Relaxed structures: Fm-3m PbS(110) on R3m GeTe(11-20)

1 cell of PbS(110) on 1 of GeTe(11-20), with [1-10] along [1-10-1]; the film is strained by +4.4% and −0.6% in the plane and −1.9% along its normal. The learned potential PET-MAD placed the film on the substrate, for up to three pairs of terminations. DFT then relaxed up to 6 Å on each side of the interface, with the rest of the substrate held and the rest of the film rigid, and the same atoms of each slab alone.

The interface (11 Ge, 11 Pb, 11 S and 11 Te atoms), relaxed in r2SCAN+rVV10:
44
Lattice="4.3195 0 0 0.281 6.0019 0 0 0 57.6" pbc="T T F"
Te 4.105 2.761 6.947
Ge 4.02 0.068 7.216
Ge 2.08 2.937 8.827
Te 2.084 5.783 9.02
Te 4.142 2.795 11.214
Ge 4.233 0.078 11.292
Ge 2.281 2.988 13.277
Te 2.133 5.795 13.277
Te 4.152 2.794 15.365
Ge 4.582 5.989 15.365
Ge 2.281 2.988 17.454
Te 2.133 5.795 17.454
Te 4.152 2.794 19.542
Ge 4.582 5.989 19.542
Ge 2.281 2.988 21.63
Te 2.133 5.795 21.63
Te 4.158 2.81 23.719
Ge 4.581 5.989 23.748
Ge 2.218 3.002 25.762
Te 2.125 5.813 25.868
Te 4.111 2.803 27.845
Ge 0.317 5.968 28.024
S 1.869 5.893 29.947
Pb 2.015 3.065 30.138
Pb 3.967 0.059 32.084
S 4.026 3.064 32.208
S 1.62 0.011 34.167
Pb 1.881 3.098 34.206
Pb 3.84 0.069 36.279
S 3.98 3.07 36.279
S 1.68 0.069 38.339
Pb 1.821 3.07 38.339
Pb 3.84 0.069 40.4
S 3.98 3.07 40.4
S 1.68 0.069 42.461
Pb 1.821 3.07 42.461
Pb 3.84 0.069 44.521
S 3.98 3.07 44.521
Pb 1.835 3.2 46.511
S 1.934 5.952 46.481
Pb 3.834 0.149 48.773
S 4.021 3.163 48.839
S 1.646 0.005 50.573
Pb 1.871 3.365 50.643

The strained slab of Fm-3m PbS(110) alone (11 Pb and 11 S atoms), relaxed in r2SCAN+rVV10:
22
Lattice="4.3195 0 0 0.281 6.0019 0 0 0 33.6" pbc="T T F"
S 1.735 0.153 6.633
Pb 1.783 2.79 6.57
S 3.953 3.001 8.367
Pb 4.134 5.984 8.434
S 1.733 0.258 10.708
Pb 1.803 2.981 10.684
Pb 3.853 0.096 12.681
S 3.993 3.097 12.681
S 1.693 0.096 14.741
Pb 1.833 3.097 14.741
Pb 3.853 0.096 16.802
S 3.993 3.097 16.802
S 1.693 0.096 18.863
Pb 1.833 3.097 18.863
Pb 3.853 0.096 20.923
S 3.993 3.097 20.923
Pb 1.848 3.227 22.913
S 1.947 5.979 22.883
Pb 3.847 0.176 25.175
S 4.034 3.19 25.241
S 1.659 0.032 26.975
Pb 1.884 3.392 27.045
